Relaxed point defects in CoNi3P8 (R-3)

Each is one defect in a periodic cell, named by the atoms that it adds and removes. Nearby atoms may have rearranged, and its site needn't be the most stable one. Unless it was free, the lattice is the bulk crystal's, which may come from another functional.

One interstitial H atom (CoHNi3P8), relaxed in r2SCAN with the lattice free:
13
Lattice="-3.8668 -2.2348 -3.1429 -3.8663 2.2333 3.1435 -7.7319 4.4688 -3.1442" pbc="T T T"
H -11.671 2.756 -4.907
P -8.775 2.834 -4.333
Ni -5.82 1.088 -3.141
Co -7.757 4.433 -3.137
Ni -11.628 4.465 -3.137
P -6.862 2.72 -1.962
P -9.712 4.527 -1.937
P -5.858 -0.11 -1.193
P -8.626 1.69 -1.192
P -3.884 2.224 -0.47
Ni -5.816 3.351 -0.017
P -7.762 4.45 0.5
P -6.646 1.683 1.222
